La4SOSe4 (Amm2)

La4SOSe4 was modelled from Y2SSe2 (Cmcm; itself a constructed crystal) by replacing Y by La, then replacing 50% of the S by O in an ordered pattern.

The geometry is from PBEsol (VASP, 520 eV cutoff) under symmetry constraints. Single-point runs followed with the hybrid HSE06 (VASP). Values from the machine-learned potential SevenNet-l3i5+D3(BJ) follow a separate relaxation.

Computing times, on virtual CPUs of a shared Intel Xeon server
Method | k-points | One run
PBEsol (VASP) | 6×6×3 | 3.7 min on 4 CPUs
HSE06 (VASP) | 4×4×2 | 13 min on 16 CPUs
Hartree-Fock (VASP) | 4×4×2 | 23 min on 16 CPUs
SevenNet-l3i5+D3(BJ) | n/a | under 1 s on 1 CPU
One run is the wall time to compute the 10-atom cell from scratch, at fixed geometry with those k-points, plus any analysis of its bands, orbitals and charges, which differs between methods.

The formation energy's elemental references include the S8 molecule. Optical values are for the mean permittivity over polarisations, from direct transitions, broadened by 0.1 eV or more, and lack excitons, local fields and phonons. They have a k-mesh of their own (8×8×4), which can leave them a few per cent off. For HSE06 they come from the transitions of PBEsol, all moved by the difference between the direct gaps, which can jump by a few tenths of an eV where that gap changes its k-point or its bands. The onset of absorption is not the band gap. In tests on known crystals, it was typically 23% too low in PBEsol and 8% too low in r2SCAN, but 9% too high with the hybrid HSE06. In tests on transparent crystals, the index at 589 nm was typically 11% too high in PBEsol and 6% too high in r2SCAN, and 3 or 4% off with the hybrid HSE06.

Band gap (eV): PBEsol gives 0.41, HSE06 gives 1.16
Formation energy (eV/atom): PBEsol gives −2.281, SevenNet-l3i5+D3(BJ) gives −2.340
Volume per atom (Å³): PBEsol gives 25.50, SevenNet-l3i5+D3(BJ) gives 25.72
Onset of strong absorption (10 per μm), in eV: PBEsol gives 2.50, HSE06 gives 2.93
Reflectance at 589 nm (%): PBEsol gives 29.8, HSE06 gives 25.1

In PBEsol the gap is indirect; the valence edge is mainly Se p; the conduction edge is mainly La d. Hartree-Fock typically makes a semiconductor's gap 5.9 eV too wide. Hartree-Fock in the program VASP disagrees on the band gap, giving 6.74 eV.

At 0 K, SevenNet-l3i5+D3(BJ) finds no imaginary vibration in a supercell of 40 atoms.

The crystal is orthorhombic (Amm2). Its primitive cell in extended XYZ format, in Å:
10
Lattice="2.0637 -6.6586 0 2.0637 6.6586 0 0 0 9.2795" pbc="T T T"
O 2.064 5.323 2.32
S 2.064 -5.532 6.96
Se 2.064 -1.946 5.251
Se 2.064 2.031 3.977
Se 2.064 2.031 0.663
Se 2.064 -1.946 8.668
La 2.064 6.598 0.269
La 2.064 6.598 4.371
La 2.064 -2.877 2.32
La 2.064 3.037 6.96